Relaxed structures from a DFT study of these cases:
- the reaction O-H* + MoO2Cl2 → O-MoO2Cl* + HCl at a full inhibitor layer of bis(dimethylamino)dimethylsilane (bound by SiMe2(NMe2)2 + H* → SiC4H12N* + C2H7N; 1.8 per nm²), less one molecule per cell, on amorphous Al2O3 with 7.2 OH per nm²
- MoO2Cl2 adsorbed on a full inhibitor layer of bis(dimethylamino)dimethylsilane (bound by SiMe2(NMe2)2 + H* → SiC4H12N* + C2H7N; 1.8 per nm²), less one molecule per cell, on amorphous Al2O3 with 7.2 OH per nm²
- the reaction O-[C4H12NSi]* + MoO2Cl2 → O-MoOCl2(O[C4H12NSi])* at a full inhibitor layer of bis(dimethylamino)dimethylsilane (bound by SiMe2(NMe2)2 + H* → SiC4H12N* + C2H7N; 1.8 per nm²), less one molecule per cell, on amorphous Al2O3 with 7.2 OH per nm²
- the reaction O-H* + MoO2Cl2 → O-MoO2Cl* + HCl at a full inhibitor layer of bis(dimethylamino)dimethylsilane (bound by SiMe2(NMe2)2 + H* → SiC4H12N* + C2H7N; 1.8 per nm²) on amorphous Al2O3 with 7.2 OH per nm²
- MoO2Cl2 adsorbed on a full inhibitor layer of bis(dimethylamino)dimethylsilane (bound by SiMe2(NMe2)2 + H* → SiC4H12N* + C2H7N; 1.8 per nm²) on amorphous Al2O3 with 7.2 OH per nm²
- the reaction O-[C4H12NSi]* + MoO2Cl2 → O-MoOCl2(O[C4H12NSi])* at a full inhibitor layer of bis(dimethylamino)dimethylsilane (bound by SiMe2(NMe2)2 + H* → SiC4H12N* + C2H7N; 1.8 per nm²) on amorphous Al2O3 with 7.2 OH per nm²

They can include metastable forms and reference structures, such as a clean host or a free molecule. Learned potentials proposed many of the starting structures, and made any amorphous part.

A slab (Al36C8Cl2H36MoN2O63Si2), relaxed in r2SCAN+rVV10 with the first 52 atoms held:
150
Lattice="10.3634 0 0 -0.0736 10.699 0 0 0 27.5" pbc="T T F"
H 0.559 4.656 6
H 9.607 0.713 6.199
H 5.632 10.403 6.731
O 0.467 5.129 6.829
O 9.748 10.666 6.761
H 9.216 6.821 7.071
O 5.081 10.394 7.52
H 5.85 3.325 7.611
H 1.074 0.032 7.696
O 8.667 6.339 7.703
O 9.895 2.857 7.856
O 7.309 9.059 7.923
O 7.394 1.112 8.008
O 5.21 2.731 8.013
O 2.407 3.369 8.13
Al 9.449 4.684 8.081
Al 1.776 5.05 8.104
O 2.843 6.349 8.106
Al 8.641 10.293 8.097
O 1.708 0.529 8.281
Al 1.059 2.227 8.485
Al 5.694 1.061 8.626
O 7.882 4.029 8.639
O 9.609 8.793 8.656
Al 8.473 2.212 8.85
Al 5.698 9.097 8.78
Al 8.071 7.672 8.858
O 3.776 9.044 9.201
Al 3.864 3.176 9.336
O 0.419 4.942 9.326
O 9.387 0.712 9.424
Al 3.141 7.388 9.432
O 4.031 1.361 9.509
O 6.329 7.542 9.528
Al 2.936 10.63 9.5
O 5.972 10.427 9.972
Al 6.879 4.149 10.114
O 0.801 2.328 10.245
O 5.134 4.168 10.174
Al 10.305 8.272 10.16
O 1.593 7.613 10.329
O 9.011 7.104 10.36
O 7.605 2.534 10.503
O 2.728 4.054 10.619
Al 0.226 0.58 10.739
O 4.096 6.629 10.674
Al 0.954 4.024 10.781
O 1.936 10.629 10.955
O 7.274 5.504 11.122
Al 5.875 6.843 11.183
O 9.971 9.604 11.252
Al 4.009 4.947 11.604
Al 5.876 10.128 11.646
Al 8.894 5.931 11.701
O 10.067 4.556 11.959
Al 8.019 1.805 12.096
Al 1.988 7.282 12.082
O 9.744 1.317 12.211
O 6.35 8.455 12.202
O 4.378 10.539 12.523
O 6.89 0.538 12.582
O 2.466 5.649 12.558
O 5.242 5.962 12.609
O 0.276 7.435 12.672
Al 2.536 10.4 12.681
O 4.483 3.596 12.807
Al 10.095 9.147 12.903
O 2.739 8.536 13.073
O 2.286 1.468 13.211
O 7.602 3.093 13.205
O 8.621 5.919 13.513
O 0.891 10.24 13.533
Al 0.409 1.225 13.74
Al 3.488 2.538 13.784
Al 5.996 3.341 13.8
Al 9.705 4.364 13.827
Al 7.06 8.541 13.877
O 8.806 8.607 13.935
Al 5.312 0.218 14.074
Al 2.255 5.407 14.292
Al 5.139 6.167 14.304
O 0.175 2.89 14.377
O 5.042 1.908 14.502
Al 9.943 7.06 14.454
O 0.554 5.532 14.557
O 2.598 3.729 14.798
O 3.499 6.567 14.832
O 6.49 7.166 14.796
O 6.589 10.01 14.825
O 9.337 0.842 14.892
H 1.675 3.345 14.918
O 6.033 4.737 14.913
O 3.838 9.992 14.949
Al 2.829 8.34 14.957
Al 7.64 5.647 15.084
O 0.958 8.077 15.175
O 8.629 4.16 15.376
Al 9.199 2.495 15.668
Al 7.997 10.673 15.724
O 8.843 6.761 15.94
H 3.785 10.175 15.905
O 1.697 1.205 15.952
H 0.807 8.382 16.08
H 8.545 7.617 16.326
O 7.675 1.608 16.52
O 2.979 8.417 16.714
O 8.408 9.371 16.791
H 4.826 2.654 17.066
H 1.701 5.591 17.094
O 10.174 2.448 17.21
H 3.439 5.27 17.176
H 5.831 4.066 17.35
H 9.153 9.538 17.383
Mo 1.338 1.183 17.628
H 8.212 4.662 17.723
C 2.603 5.737 17.7
C 5.538 3.099 17.761
Si 7.006 2.002 18.003
H 9.525 2.615 18.016
O 0.354 10.496 17.968
H 0.181 7.037 18.122
Si 2.948 7.542 18.081
Cl 3.467 0.479 18.25
H 5.395 7.395 18.228
H 6.06 10.423 18.265
H 2.446 5.178 18.626
H 5.016 3.27 18.707
C 8.245 4.374 18.773
C 6.705 0.408 18.895
N 8.257 2.907 18.901
C 4.605 7.674 18.933
C 0.362 7.518 19.086
H 7.57 10.601 19.131
H 9.174 4.774 19.187
N 1.704 8.05 19.174
H 9.978 8.314 19.208
H 7.399 4.829 19.303
H 4.826 8.687 19.272
Cl 1.485 2.615 19.508
H 6.142 0.556 19.819
H 4.67 7.008 19.797
H 0.165 6.769 19.87
C 8.445 2.535 20.313
H 8.638 1.469 20.409
C 1.915 8.787 20.398
H 2.939 9.15 20.465
H 1.25 9.66 20.457
H 9.309 3.068 20.709
H 7.569 2.793 20.921
H 1.715 8.162 21.283

A slab (Al36C8Cl2H36MoN2O63Si2), relaxed in r2SCAN+rVV10 with the first 52 atoms held:
150
Lattice="10.3634 0 0 -0.0736 10.699 0 0 0 27.5" pbc="T T F"
H 0.559 4.656 6
H 9.607 0.713 6.199
H 5.632 10.403 6.731
O 0.467 5.129 6.829
O 9.748 10.666 6.761
H 9.216 6.821 7.071
O 5.081 10.394 7.52
H 5.85 3.325 7.611
H 1.074 0.032 7.696
O 8.667 6.339 7.703
O 9.895 2.857 7.856
O 7.309 9.059 7.923
O 7.394 1.112 8.008
O 5.21 2.731 8.013
O 2.407 3.369 8.13
Al 9.449 4.684 8.081
Al 1.776 5.05 8.104
O 2.843 6.349 8.106
Al 8.641 10.293 8.097
O 1.708 0.529 8.281
Al 1.059 2.227 8.485
Al 5.694 1.061 8.626
O 7.882 4.029 8.639
O 9.609 8.793 8.656
Al 8.473 2.212 8.85
Al 5.698 9.097 8.78
Al 8.071 7.672 8.858
O 3.776 9.044 9.201
Al 3.864 3.176 9.336
O 0.419 4.942 9.326
O 9.387 0.712 9.424
Al 3.141 7.388 9.432
O 4.031 1.361 9.509
O 6.329 7.542 9.528
Al 2.936 10.63 9.5
O 5.972 10.427 9.972
Al 6.879 4.149 10.114
O 0.801 2.328 10.245
O 5.134 4.168 10.174
Al 10.305 8.272 10.16
O 1.593 7.613 10.329
O 9.011 7.104 10.36
O 7.605 2.534 10.503
O 2.728 4.054 10.619
Al 0.226 0.58 10.739
O 4.096 6.629 10.674
Al 0.954 4.024 10.781
O 1.936 10.629 10.955
O 7.274 5.504 11.122
Al 5.875 6.843 11.183
O 9.971 9.604 11.252
Al 4.009 4.947 11.604
Al 5.873 10.13 11.646
Al 8.894 5.929 11.701
O 10.068 4.554 11.96
Al 8.018 1.805 12.097
Al 1.993 7.283 12.083
O 9.744 1.318 12.211
O 6.351 8.458 12.194
O 4.378 10.54 12.529
O 6.892 0.535 12.583
O 2.47 5.651 12.561
O 5.241 5.959 12.605
O 0.281 7.438 12.673
Al 2.535 10.402 12.682
O 4.483 3.595 12.808
Al 10.099 9.148 12.902
O 2.741 8.539 13.077
O 2.287 1.467 13.219
O 7.598 3.092 13.203
O 8.627 5.919 13.512
O 0.891 10.242 13.534
Al 0.406 1.227 13.74
Al 3.489 2.539 13.788
Al 5.996 3.342 13.802
Al 9.708 4.366 13.83
Al 7.068 8.547 13.864
O 8.811 8.611 13.933
Al 5.315 0.217 14.079
Al 2.259 5.41 14.296
Al 5.143 6.168 14.3
O 0.179 2.891 14.381
O 5.043 1.907 14.505
Al 9.946 7.06 14.453
O 0.557 5.533 14.557
O 2.598 3.73 14.798
O 3.506 6.573 14.834
O 6.501 7.166 14.767
O 6.593 10.007 14.827
O 9.339 0.848 14.895
H 1.673 3.347 14.917
O 6.033 4.738 14.913
Al 2.831 8.341 14.961
O 3.845 9.986 14.964
Al 7.641 5.651 15.087
O 0.965 8.074 15.178
O 8.627 4.16 15.373
Al 9.201 2.499 15.677
Al 8.003 10.672 15.726
O 8.847 6.765 15.938
H 3.789 10.175 15.919
O 1.702 1.202 15.996
H 0.82 8.333 16.097
H 8.553 7.621 16.328
O 7.677 1.598 16.529
O 2.975 8.41 16.726
O 8.429 9.373 16.791
H 5.584 8.107 16.987
H 4.807 2.595 17.084
H 3.434 5.212 17.107
H 1.694 5.566 17.149
O 10.17 2.479 17.219
H 5.799 4.024 17.329
H 9.161 9.566 17.391
H 5.935 6.471 17.589
Mo 1.32 1.207 17.667
H 8.148 4.665 17.742
C 2.643 5.695 17.685
C 5.521 3.063 17.763
C 5.733 7.521 17.894
Si 6.999 1.981 18.012
H 9.505 2.638 18.022
O 0.291 10.554 18.026
Si 3.007 7.497 18.062
Cl 3.414 0.465 18.341
H 6.01 10.413 18.321
H 6.642 7.891 18.381
H 2.543 5.131 18.617
H 5.005 3.247 18.71
C 8.204 4.369 18.789
N 4.592 7.64 18.775
C 6.697 0.395 18.915
N 8.245 2.9 18.903
H 0.734 8.003 18.852
H 7.559 10.574 19.13
H 9.131 4.783 19.193
H 7.356 4.802 19.332
C 1.726 8.024 19.312
Cl 1.478 2.685 19.511
H 1.894 9.032 19.693
H 6.167 0.565 19.855
H 5.018 5.911 19.953
C 4.832 6.996 20.05
H 1.692 7.334 20.159
C 8.446 2.521 20.312
H 8.662 1.458 20.398
H 5.71 7.435 20.539
H 9.299 3.07 20.71
H 3.979 7.13 20.716
H 7.566 2.755 20.924

A slab (Al36C8H36N2O61Si2), relaxed in r2SCAN+rVV10 with the first 52 atoms held:
145
Lattice="10.3634 0 0 -0.0736 10.699 0 0 0 27.5" pbc="T T F"
H 0.559 4.656 6
H 9.607 0.713 6.199
H 5.632 10.403 6.731
O 0.467 5.129 6.829
O 9.748 10.666 6.761
H 9.216 6.821 7.071
O 5.081 10.394 7.52
H 5.85 3.325 7.611
H 1.074 0.032 7.696
O 8.667 6.339 7.703
O 9.895 2.857 7.856
O 7.309 9.059 7.923
O 7.394 1.112 8.008
O 5.21 2.731 8.013
O 2.407 3.369 8.13
Al 9.449 4.684 8.081
Al 1.776 5.05 8.104
O 2.843 6.349 8.106
Al 8.641 10.293 8.097
O 1.708 0.529 8.281
Al 1.059 2.227 8.485
Al 5.694 1.061 8.626
O 7.882 4.029 8.639
O 9.609 8.793 8.656
Al 8.473 2.212 8.85
Al 5.698 9.097 8.78
Al 8.071 7.672 8.858
O 3.776 9.044 9.201
Al 3.864 3.176 9.336
O 0.419 4.942 9.326
O 9.387 0.712 9.424
Al 3.141 7.388 9.432
O 4.031 1.361 9.509
O 6.329 7.542 9.528
Al 2.936 10.63 9.5
O 5.972 10.427 9.972
Al 6.879 4.149 10.114
O 0.801 2.328 10.245
O 5.134 4.168 10.174
Al 10.305 8.272 10.16
O 1.593 7.613 10.329
O 9.011 7.104 10.36
O 7.605 2.534 10.503
O 2.728 4.054 10.619
Al 0.226 0.58 10.739
O 4.096 6.629 10.674
Al 0.954 4.024 10.781
O 1.936 10.629 10.955
O 7.274 5.504 11.122
Al 5.875 6.843 11.183
O 9.971 9.604 11.252
Al 4.009 4.947 11.604
Al 5.87 10.118 11.639
Al 8.897 5.925 11.707
O 10.072 4.549 11.962
Al 7.998 1.813 12.095
Al 1.989 7.273 12.08
O 9.723 1.325 12.191
O 6.36 8.457 12.203
O 4.376 10.543 12.502
O 6.865 0.543 12.592
O 2.481 5.65 12.574
O 5.238 5.971 12.614
O 0.276 7.424 12.659
Al 2.54 10.406 12.688
O 4.48 3.603 12.806
Al 10.104 9.133 12.902
O 2.729 8.539 13.067
O 7.585 3.12 13.164
O 2.297 1.446 13.297
O 8.631 5.913 13.518
O 0.875 10.254 13.533
Al 0.354 1.237 13.708
Al 3.502 2.55 13.8
Al 6.001 3.354 13.796
Al 9.717 4.341 13.843
Al 7.078 8.538 13.88
O 8.823 8.598 13.945
Al 5.373 0.238 14.031
Al 2.267 5.398 14.311
Al 5.147 6.173 14.313
O 0.236 2.888 14.383
Al 9.947 7.043 14.448
O 5.063 1.913 14.488
O 0.565 5.529 14.554
O 2.607 3.722 14.826
O 6.508 7.162 14.791
O 6.627 10.009 14.829
O 9.338 0.88 14.882
H 1.658 3.346 14.908
O 6.033 4.739 14.919
O 3.503 6.577 14.865
Al 2.837 8.35 14.937
O 3.894 9.987 14.906
Al 7.654 5.623 15.094
O 0.968 8.074 15.159
O 8.634 4.127 15.356
Al 8.028 10.697 15.735
Al 9.288 2.503 15.796
O 8.861 6.739 15.945
H 3.877 10.096 15.871
H 0.738 8.491 15.998
H 8.58 7.585 16.352
O 7.661 1.556 16.563
O 3.005 8.55 16.692
O 8.54 9.399 16.787
H 5.499 7.985 17.038
H 4.585 2.3 17.091
H 5.544 3.768 17.064
O 10.345 2.437 17.16
H 2.901 5.368 17.333
H 1.249 5.997 17.259
C 5.331 2.872 17.648
H 9.013 9.639 17.586
H 5.7 6.352 17.716
H 7.948 4.439 17.802
C 2.178 6.017 17.838
Si 6.853 1.868 17.997
H 9.9 2.408 18.012
C 5.581 7.425 17.969
Si 2.86 7.746 18.089
H 5.697 10.345 18.103
H 6.507 7.743 18.465
H 4.874 3.182 18.593
C 6.38 0.25 18.783
H 1.956 5.543 18.799
N 4.437 7.676 18.821
H 0.673 8.595 18.808
C 8.079 4.175 18.853
N 7.916 2.74 19.048
H 9.093 4.488 19.127
H 7.157 10.33 19.073
C 1.692 8.694 19.2
H 1.948 9.756 19.207
H 7.365 4.76 19.451
H 5.771 0.423 19.674
H 4.68 5.923 20.013
C 4.575 7.018 20.105
H 1.669 8.336 20.231
C 8.197 2.346 20.416
H 8.105 1.268 20.537
H 5.465 7.388 20.63
H 9.221 2.63 20.691
H 3.71 7.22 20.738
H 7.52 2.83 21.136

A slab (Al36C8Cl2H36MoN2O63Si2), relaxed in r2SCAN+rVV10 with the first 52 atoms held:
150
Lattice="10.3634 0 0 -0.0736 10.699 0 0 0 27.5" pbc="T T F"
H 0.559 4.656 6
H 9.607 0.713 6.199
H 5.632 10.403 6.731
O 0.467 5.129 6.829
O 9.748 10.666 6.761
H 9.216 6.821 7.071
O 5.081 10.394 7.52
H 5.85 3.325 7.611
H 1.074 0.032 7.696
O 8.667 6.339 7.703
O 9.895 2.857 7.856
O 7.309 9.059 7.923
O 7.394 1.112 8.008
O 5.21 2.731 8.013
O 2.407 3.369 8.13
Al 9.449 4.684 8.081
Al 1.776 5.05 8.104
O 2.843 6.349 8.106
Al 8.641 10.293 8.097
O 1.708 0.529 8.281
Al 1.059 2.227 8.485
Al 5.694 1.061 8.626
O 7.882 4.029 8.639
O 9.609 8.793 8.656
Al 8.473 2.212 8.85
Al 5.698 9.097 8.78
Al 8.071 7.672 8.858
O 3.776 9.044 9.201
Al 3.864 3.176 9.336
O 0.419 4.942 9.326
O 9.387 0.712 9.424
Al 3.141 7.388 9.432
O 4.031 1.361 9.509
O 6.329 7.542 9.528
Al 2.936 10.63 9.5
O 5.972 10.427 9.972
Al 6.879 4.149 10.114
O 0.801 2.328 10.245
O 5.134 4.168 10.174
Al 10.305 8.272 10.16
O 1.593 7.613 10.329
O 9.011 7.104 10.36
O 7.605 2.534 10.503
O 2.728 4.054 10.619
Al 0.226 0.58 10.739
O 4.096 6.629 10.674
Al 0.954 4.024 10.781
O 1.936 10.629 10.955
O 7.274 5.504 11.122
Al 5.875 6.843 11.183
O 9.971 9.604 11.252
Al 4.009 4.947 11.604
Al 5.895 10.117 11.637
Al 8.892 5.939 11.708
O 10.058 4.548 11.962
Al 8.013 1.813 12.088
Al 1.98 7.265 12.08
O 9.745 1.336 12.208
O 6.369 8.444 12.191
O 4.393 10.533 12.474
O 6.899 0.542 12.571
O 2.47 5.649 12.571
O 5.235 5.97 12.616
O 0.256 7.419 12.662
Al 2.562 10.393 12.7
O 4.488 3.581 12.792
Al 10.097 9.127 12.898
O 2.728 8.522 13.059
O 7.619 3.092 13.212
O 2.29 1.452 13.269
O 8.606 5.919 13.522
O 0.885 10.228 13.531
Al 0.418 1.211 13.691
Al 3.464 2.586 13.844
Al 5.993 3.335 13.788
Al 9.689 4.378 13.82
Al 7.054 8.516 13.872
O 8.804 8.623 13.948
Al 5.313 0.236 14.03
Al 2.259 5.375 14.315
Al 5.126 6.155 14.316
O 0.28 2.906 14.375
O 5.049 1.912 14.498
O 0.542 5.531 14.546
Al 9.939 7.053 14.467
H 1.277 3.266 14.685
O 2.559 3.737 14.795
O 6.483 7.155 14.805
O 3.777 10.039 14.832
O 6.58 10.001 14.782
O 9.397 0.88 14.903
O 6.041 4.725 14.906
O 3.49 6.581 14.877
Al 2.817 8.354 14.94
Al 7.632 5.631 15.115
O 0.955 8.069 15.174
O 8.657 4.136 15.36
H 3.579 10.351 15.731
Al 8.015 10.646 15.656
Al 9.129 2.485 15.755
O 8.841 6.753 15.947
H 0.807 8.417 16.064
H 8.528 7.603 16.335
O 2.287 1.151 16.385
O 7.667 1.55 16.467
O 2.935 8.609 16.691
O 8.362 9.368 16.775
H 4.638 0.964 16.963
H 4.735 4.554 17.059
O 10.253 2.442 17.162
H 2.561 5.53 17.316
H 5.31 6.79 17.342
H 9.102 9.543 17.371
H 5.582 10.305 17.465
Mo 1.146 1.252 17.648
H 4.183 2.973 17.599
H 7.04 5.27 17.568
C 5.322 0.611 17.736
O 0.345 10.421 17.813
Si 6.757 1.767 17.88
C 4.834 3.807 17.854
H 1.146 6.421 17.872
N 6.209 3.377 17.991
C 2.205 6.229 18.078
Si 3.218 7.821 18.077
C 5.033 7.406 18.201
H 5.684 8.282 18.175
H 8.149 4.124 18.333
C 7.111 4.457 18.31
H 4.756 0.535 18.666
H 4.464 4.257 18.786
H 2.299 5.733 19.049
H 5.267 6.839 19.105
H 8.342 0.366 19.166
C 7.884 1.35 19.299
H 6.881 4.916 19.28
H 0.715 8.296 19.29
H 8.684 2.082 19.43
H 0.415 5.047 19.411
N 2.766 8.728 19.479
Cl 2.118 1.884 19.591
C 1.433 8.626 20.04
H 4.721 9.265 20.034
H 7.309 1.329 20.229
H 1.089 9.6 20.411
Cl 10.084 4.768 20.457
C 3.718 9.216 20.455
H 3.446 10.223 20.796
H 1.394 7.919 20.883
H 3.759 8.572 21.347

A slab (Al36C8ClH35MoN2O63Si2), relaxed in r2SCAN+rVV10 with the first 52 atoms held:
148
Lattice="10.3634 0 0 -0.0736 10.699 0 0 0 27.5" pbc="T T F"
H 0.559 4.656 6
H 9.607 0.713 6.199
H 5.632 10.403 6.731
O 0.467 5.129 6.829
O 9.748 10.666 6.761
H 9.216 6.821 7.071
O 5.081 10.394 7.52
H 5.85 3.325 7.611
H 1.074 0.032 7.696
O 8.667 6.339 7.703
O 9.895 2.857 7.856
O 7.309 9.059 7.923
O 7.394 1.112 8.008
O 5.21 2.731 8.013
O 2.407 3.369 8.13
Al 9.449 4.684 8.081
Al 1.776 5.05 8.104
O 2.843 6.349 8.106
Al 8.641 10.293 8.097
O 1.708 0.529 8.281
Al 1.059 2.227 8.485
Al 5.694 1.061 8.626
O 7.882 4.029 8.639
O 9.609 8.793 8.656
Al 8.473 2.212 8.85
Al 5.698 9.097 8.78
Al 8.071 7.672 8.858
O 3.776 9.044 9.201
Al 3.864 3.176 9.336
O 0.419 4.942 9.326
O 9.387 0.712 9.424
Al 3.141 7.388 9.432
O 4.031 1.361 9.509
O 6.329 7.542 9.528
Al 2.936 10.63 9.5
O 5.972 10.427 9.972
Al 6.879 4.149 10.114
O 0.801 2.328 10.245
O 5.134 4.168 10.174
Al 10.305 8.272 10.16
O 1.593 7.613 10.329
O 9.011 7.104 10.36
O 7.605 2.534 10.503
O 2.728 4.054 10.619
Al 0.226 0.58 10.739
O 4.096 6.629 10.674
Al 0.954 4.024 10.781
O 1.936 10.629 10.955
O 7.274 5.504 11.122
Al 5.875 6.843 11.183
O 9.971 9.604 11.252
Al 4.009 4.947 11.604
Al 5.887 10.113 11.633
Al 8.894 5.933 11.711
O 10.073 4.558 11.968
Al 8.001 1.811 12.092
Al 1.985 7.278 12.078
O 9.725 1.322 12.193
O 6.363 8.446 12.191
O 4.386 10.549 12.461
O 6.879 0.54 12.581
O 2.473 5.655 12.572
O 5.237 5.97 12.616
O 0.273 7.434 12.676
Al 2.559 10.406 12.704
O 4.469 3.608 12.823
Al 10.103 9.145 12.904
O 2.741 8.527 13.06
O 2.275 1.483 13.248
O 7.59 3.086 13.211
O 8.624 5.921 13.525
O 0.893 10.251 13.527
Al 0.386 1.237 13.688
Al 3.48 2.555 13.818
Al 5.989 3.35 13.81
Al 9.72 4.371 13.845
Al 7.06 8.523 13.867
O 8.808 8.623 13.944
Al 5.329 0.244 14.012
Al 2.26 5.43 14.306
Al 5.139 6.17 14.314
O 0.18 2.88 14.379
O 5.044 1.916 14.496
Al 9.944 7.066 14.47
O 0.56 5.542 14.571
O 2.588 3.751 14.826
O 6.495 7.161 14.8
O 6.564 9.992 14.787
O 3.747 10.087 14.804
O 9.381 0.814 14.891
H 1.657 3.37 14.921
O 6.031 4.739 14.922
O 3.502 6.589 14.877
Al 2.825 8.382 14.941
Al 7.644 5.636 15.116
O 0.965 8.088 15.179
O 8.642 4.154 15.376
Al 9.153 2.479 15.672
H 3.534 10.434 15.687
Al 7.996 10.639 15.669
O 8.846 6.77 15.948
H 0.808 8.452 16.063
H 8.524 7.618 16.332
O 2.342 1.233 16.366
O 7.663 1.563 16.439
O 2.985 8.621 16.682
O 8.324 9.362 16.8
H 4.658 0.992 16.998
O 10.244 2.385 17.131
H 4.821 4.601 17.166
H 2.646 5.516 17.319
H 5.353 6.832 17.356
H 9.099 9.521 17.354
H 5.588 10.329 17.505
Mo 1.155 1.221 17.597
H 4.255 3.016 17.691
H 7.131 5.291 17.696
H 1.176 6.398 17.709
O 0.411 10.356 17.667
C 5.348 0.643 17.767
Si 6.807 1.774 17.88
C 4.92 3.84 17.948
C 2.211 6.229 18.024
N 6.29 3.388 18.061
Si 3.225 7.813 18.066
C 5.044 7.417 18.226
H 5.679 8.306 18.235
H 8.245 4.108 18.38
C 7.209 4.45 18.402
H 4.793 0.588 18.706
H 4.567 4.281 18.889
H 2.18 5.74 19.002
H 8.386 0.31 19.104
H 5.27 6.831 19.12
H 0.708 8.267 19.226
C 7.955 1.301 19.269
H 8.775 2.01 19.399
H 7.001 4.869 19.397
N 2.747 8.721 19.463
Cl 2.039 1.813 19.598
C 1.403 8.611 19.992
H 4.685 9.267 20.06
H 7.397 1.27 20.208
H 1.041 9.583 20.351
C 3.675 9.204 20.461
H 1.351 7.907 20.838
H 3.388 10.205 20.81
H 3.705 8.55 21.347

A slab (Al36C8Cl2H36MoN2O63Si2), relaxed in r2SCAN+rVV10 with the first 52 atoms held:
150
Lattice="10.3634 0 0 -0.0736 10.699 0 0 0 27.5" pbc="T T F"
H 0.559 4.656 6
H 9.607 0.713 6.199
H 5.632 10.403 6.731
O 0.467 5.129 6.829
O 9.748 10.666 6.761
H 9.216 6.821 7.071
O 5.081 10.394 7.52
H 5.85 3.325 7.611
H 1.074 0.032 7.696
O 8.667 6.339 7.703
O 9.895 2.857 7.856
O 7.309 9.059 7.923
O 7.394 1.112 8.008
O 5.21 2.731 8.013
O 2.407 3.369 8.13
Al 9.449 4.684 8.081
Al 1.776 5.05 8.104
O 2.843 6.349 8.106
Al 8.641 10.293 8.097
O 1.708 0.529 8.281
Al 1.059 2.227 8.485
Al 5.694 1.061 8.626
O 7.882 4.029 8.639
O 9.609 8.793 8.656
Al 8.473 2.212 8.85
Al 5.698 9.097 8.78
Al 8.071 7.672 8.858
O 3.776 9.044 9.201
Al 3.864 3.176 9.336
O 0.419 4.942 9.326
O 9.387 0.712 9.424
Al 3.141 7.388 9.432
O 4.031 1.361 9.509
O 6.329 7.542 9.528
Al 2.936 10.63 9.5
O 5.972 10.427 9.972
Al 6.879 4.149 10.114
O 0.801 2.328 10.245
O 5.134 4.168 10.174
Al 10.305 8.272 10.16
O 1.593 7.613 10.329
O 9.011 7.104 10.36
O 7.605 2.534 10.503
O 2.728 4.054 10.619
Al 0.226 0.58 10.739
O 4.096 6.629 10.674
Al 0.954 4.024 10.781
O 1.936 10.629 10.955
O 7.274 5.504 11.122
Al 5.875 6.843 11.183
O 9.971 9.604 11.252
Al 4.009 4.947 11.604
Al 5.879 10.112 11.642
Al 8.892 5.935 11.707
O 10.061 4.556 11.953
Al 8.01 1.814 12.092
Al 1.986 7.26 12.077
O 9.737 1.321 12.215
O 6.372 8.454 12.215
O 4.383 10.516 12.528
O 6.878 0.545 12.579
O 2.481 5.646 12.566
O 5.238 5.97 12.616
O 0.27 7.417 12.65
Al 2.54 10.403 12.677
O 4.516 3.563 12.763
Al 10.101 9.12 12.893
O 2.725 8.54 13.054
O 7.628 3.118 13.179
O 2.33 1.409 13.349
O 8.621 5.919 13.521
O 0.868 10.238 13.529
Al 0.387 1.217 13.725
Al 3.507 2.581 13.839
Al 6.013 3.333 13.772
Al 9.696 4.373 13.821
Al 7.08 8.53 13.904
O 8.828 8.599 13.947
Al 5.382 0.222 14.038
O 0.345 2.94 14.28
Al 2.282 5.338 14.309
Al 5.148 6.147 14.317
O 5.086 1.893 14.478
O 0.57 5.541 14.545
Al 9.965 7.055 14.458
H 1.258 3.25 14.653
O 2.674 3.745 14.814
O 6.494 7.156 14.819
O 6.666 10.034 14.826
O 6.054 4.716 14.906
O 3.502 6.57 14.851
Al 2.844 8.299 14.897
O 9.402 0.977 14.966
O 3.99 9.811 14.989
Al 7.653 5.625 15.113
O 0.987 8.109 15.157
O 8.675 4.135 15.353
Al 8.119 0.037 15.747
Al 9.189 2.543 15.95
O 8.864 6.758 15.933
H 0.74 8.662 15.917
H 4.207 9.929 15.933
H 8.575 7.605 16.333
O 7.667 1.603 16.58
O 2.963 8.207 16.767
O 8.539 9.434 16.785
H 4.716 1.377 16.977
H 4.807 3.117 17.085
O 10.327 2.702 17.222
H 1.131 6.513 17.36
H 9.204 9.64 17.448
H 0.528 1.975 17.493
H 6.132 4.736 17.458
C 5.051 2.193 17.611
H 3.206 5.225 17.553
Cl 1.358 10.343 17.623
H 7.737 5.45 17.777
O 4.643 9.917 17.811
H 10.299 7.71 17.861
Si 6.853 2.036 18.012
C 6.926 4.835 18.198
C 0.565 6.89 18.209
Mo 3.321 8.995 18.322
H 4.461 2.148 18.53
N 7.425 3.539 18.609
H 2.118 4.324 18.606
C 3.018 4.945 18.593
H 10.269 6.093 18.568
H 3.856 4.332 18.926
H 6.813 10.432 18.864
H 6.52 5.4 19.05
H 9.375 4.152 19.139
C 7.252 0.694 19.23
O 4.06 7.534 19.22
N 1.448 7.386 19.271
H 8.331 0.602 19.382
C 8.498 3.667 19.581
Si 2.872 6.434 19.672
H 8.819 2.691 19.938
H 0.073 8.798 20.006
H 6.784 0.885 20.199
Cl 2.983 10.19 20.345
H 8.16 4.256 20.444
C 0.625 7.924 20.362
H 10.268 7.173 20.708
H 1.242 8.243 21.198
C 3.049 6.099 21.481
H 3.957 5.519 21.66
H 2.204 5.521 21.863
H 3.123 7.025 22.054
